Relaxed structures from a DFT study of Li on C's site in C (Fd-3m)

They can include metastable forms and reference structures, such as a clean host or a free molecule. Learned potentials proposed many of the starting structures, and made any amorphous part.

A periodic cell (C255Li, charge -1, net moment 2 μB), relaxed in r2SCAN:
256
Lattice="-7.1201 7.1201 7.1201 7.1201 -7.1201 7.1201 7.1201 7.1201 -7.1201" pbc="T T T"
C 6.228 8.01 -4.451
C 3.563 3.563 -3.557
C 5.342 5.34 -3.56
C 7.118 7.118 -3.56
C 2.672 2.674 -2.666
C 4.457 4.452 -2.668
C 8.042 4.454 -2.703
C 6.234 6.225 -2.673
C 4.45 8.025 -2.686
C 3.564 1.788 -1.775
C 1.782 3.563 -1.775
C 5.365 3.557 -1.794
C 8.91 3.557 -1.788
C 3.558 5.349 -1.78
C 7.15 5.319 -1.811
C 5.332 7.125 -1.786
C 3.556 8.904 -1.782
C 6.372 4.352 -1.033
C 4.347 6.344 -0.992
C 2.669 0.892 -0.888
C 6.23 0.892 -0.89
C 13.349 0.89 -0.889
C 0.888 2.67 -0.887
C 4.456 2.682 -0.882
C 8.031 2.652 -0.891
C 2.67 4.452 -0.881
C 8.012 6.225 -0.894
C 2.652 8.025 -0.888
C 6.227 8.008 -0.888
C 3.56 0.002 0.001
C 7.118 0.002 0
C 1.768 1.771 0.004
C 5.339 1.787 0
C 8.91 1.771 -0.004
C -0.002 3.56 0.002
C 3.545 3.556 0.027
C 7.133 3.557 -0.026
Li 5.339 5.196 0.001
C 1.778 5.34 0.003
C 3.552 7.125 -0.006
C 1.771 8.907 -0.001
C 5.339 8.898 0
C 2.67 -0.89 0.889
C 6.228 -0.889 0.89
C 9.789 -0.89 0.89
C 0.882 0.884 0.89
C 4.448 0.892 0.891
C 8.008 0.892 0.889
C 11.569 0.89 0.89
C 2.647 2.652 0.892
C 6.222 2.682 0.883
C 9.79 2.67 0.888
C 0.885 4.449 0.893
C 8.008 4.452 0.882
C 2.666 6.225 0.895
C 0.887 8.01 0.89
C 4.45 8.008 0.889
C 2.669 9.79 0.888
C 0.89 11.57 0.888
C 4.306 4.352 1.034
C 6.331 6.344 0.993
C 7.117 -1.779 1.779
C 10.679 -1.779 1.78
C 1.777 -0.002 1.779
C 5.339 0.002 1.78
C 8.896 0.002 1.779
C 12.458 0 1.78
C -0.005 1.778 1.781
C 3.554 1.775 1.785
C 7.114 1.788 1.776
C 10.679 1.782 1.778
C 1.767 3.556 1.789
C 5.313 3.556 1.795
C 8.896 3.563 1.776
C -0.003 5.339 1.782
C 3.528 5.319 1.812
C 7.12 5.349 1.781
C 1.778 7.118 1.78
C 5.346 7.125 1.787
C -0.001 8.898 1.777
C 3.561 8.898 1.778
C -1.78 10.68 1.779
C 1.783 10.679 1.775
C 0 12.459 1.778
C 6.23 -2.669 2.67
C 9.79 -2.669 2.671
C 0.892 -0.892 2.666
C 4.451 -0.89 2.669
C 8.005 -0.889 2.667
C 11.569 -0.89 2.669
C 2.667 0.886 2.672
C 6.227 0.892 2.67
C 9.787 0.892 2.667
C 0.882 2.668 2.674
C 4.448 2.652 2.693
C 8.005 2.674 2.667
C -0.893 4.45 2.672
C 2.636 4.454 2.703
C 6.221 4.452 2.669
C -2.671 6.23 2.671
C 0.885 6.228 2.674
C 4.444 6.225 2.674
C -0.892 8.004 2.664
C 2.67 8.007 2.669
C -2.669 9.79 2.669
C 0.892 9.788 2.664
C -0.888 11.569 2.667
C 1.797 -1.784 3.542
C -1.777 8.891 3.549
C 0.007 10.677 3.549
C 7.12 -3.558 3.563
C 5.34 -1.78 3.56
C 8.893 -1.778 3.554
C 3.56 -0.002 3.562
C 7.117 0.002 3.558
C 10.677 0.002 3.555
C -1.783 1.787 3.553
C 1.776 1.778 3.563
C 5.335 1.771 3.572
C 8.896 1.783 3.558
C -0.006 3.559 3.565
C 3.551 3.556 3.572
C 7.115 3.563 3.558
C -1.782 5.34 3.561
C 1.76 5.336 3.579
C 5.336 5.34 3.561
C -3.559 7.122 3.563
C -0.002 7.118 3.559
C 3.559 7.118 3.561
C 1.782 8.898 3.558
C 4.451 -2.67 4.449
C 2.673 -0.892 4.447
C 9.775 -0.89 4.437
C 8.005 0.892 4.448
C 9.787 2.673 4.448
C 0.891 8.006 4.449
C -0.89 9.772 4.428
C 2.675 9.788 4.447
C 6.229 -4.446 4.455
C 8.009 -2.669 4.451
C 6.229 -0.89 4.45
C 0.888 0.887 4.452
C 4.45 0.884 4.457
C -0.894 2.67 4.451
C 2.665 2.668 4.457
C 6.227 2.67 4.452
C 4.446 4.449 4.454
C -2.672 4.451 4.451
C 0.878 4.451 4.462
C 8.008 4.451 4.45
C -4.447 6.231 4.454
C -0.893 6.23 4.452
C 2.665 6.228 4.455
C 6.228 6.23 4.452
C -2.669 8.012 4.451
C 4.45 8.01 4.452
C 7.119 -5.338 5.343
C 5.34 -3.558 5.342
C 3.561 -1.781 5.339
C 7.119 -1.779 5.341
C 1.78 -0.003 5.341
C 5.338 -0.003 5.344
C 8.894 0.002 5.339
C -0.003 1.777 5.343
C 3.558 1.778 5.344
C 7.117 1.782 5.34
C -1.783 3.56 5.341
C 1.775 3.559 5.346
C 5.338 3.56 5.342
C 8.897 3.562 5.34
C -3.559 5.341 5.342
C -0.007 5.339 5.346
C 3.558 5.339 5.343
C 7.119 5.341 5.341
C -5.339 7.122 5.343
C -1.781 7.122 5.341
C 1.78 7.118 5.342
C 5.339 7.12 5.341
C 0.004 8.895 5.336
C 3.562 8.898 5.34
C 4.45 -4.45 6.231
C 2.672 -2.671 6.228
C 6.229 -2.669 6.231
C 4.45 -0.892 6.231
C 8.007 -0.89 6.231
C 2.671 0.89 6.231
C 6.228 0.89 6.231
C -2.672 2.67 6.23
C 0.888 2.67 6.233
C 4.449 2.67 6.232
C 8.004 2.674 6.23
C -4.451 4.451 6.23
C -0.894 4.451 6.233
C 2.668 4.45 6.233
C 6.228 4.451 6.231
C -6.231 6.23 6.231
C -2.67 6.231 6.231
C 0.887 6.23 6.232
C 4.45 6.228 6.232
C 2.675 8.004 6.231
C 5.339 -5.34 7.121
C 3.56 -3.56 7.119
C 1.779 -1.78 7.118
C 5.339 -1.781 7.121
C 0.005 0.005 7.127
C 3.56 0 7.121
C 7.118 0 7.12
C 1.787 1.787 7.122
C 5.339 1.78 7.121
C -3.56 3.56 7.119
C -0.002 3.56 7.122
C 3.561 3.562 7.122
C 7.117 3.562 7.119
C -5.34 5.34 7.119
C -1.781 5.341 7.121
C 1.778 5.34 7.122
C 5.339 5.339 7.121
C 3.562 7.117 7.12
C 7.116 7.117 7.121
C 6.228 -4.45 8.011
C 4.449 -2.669 8.01
C 2.67 -0.89 8.01
C 6.228 -0.892 8.01
C 0.906 0.905 8.009
C 4.449 0.89 8.01
C -0.891 2.67 8.011
C 2.673 2.674 8.011
C 6.229 2.67 8.009
C -2.669 4.451 8.008
C 0.889 4.451 8.011
C 4.45 4.451 8.01
C 6.228 6.228 8.009
C 5.338 -3.558 8.899
C 3.559 -1.779 8.9
C 1.784 0.002 8.903
C 5.339 -0.003 8.898
C 0.002 1.784 8.903
C 3.561 1.782 8.901
C -1.78 3.56 8.9
C 1.781 3.562 8.902
C -3.555 5.339 8.895
C 4.449 -4.446 9.786
C 2.669 -2.669 9.79
C 0.903 -0.89 9.804
C -0.893 0.905 9.807
C 2.672 0.892 9.793
C -2.669 2.67 9.79
C 0.891 2.673 9.793
C -4.44 4.451 9.779
C 3.558 -3.558 10.679
C 1.785 -1.778 10.687
C 0.001 0.002 10.686
C -1.779 1.787 10.688
C 1.782 1.783 10.683
C -3.556 3.559 10.676
C 0.891 0.892 11.574
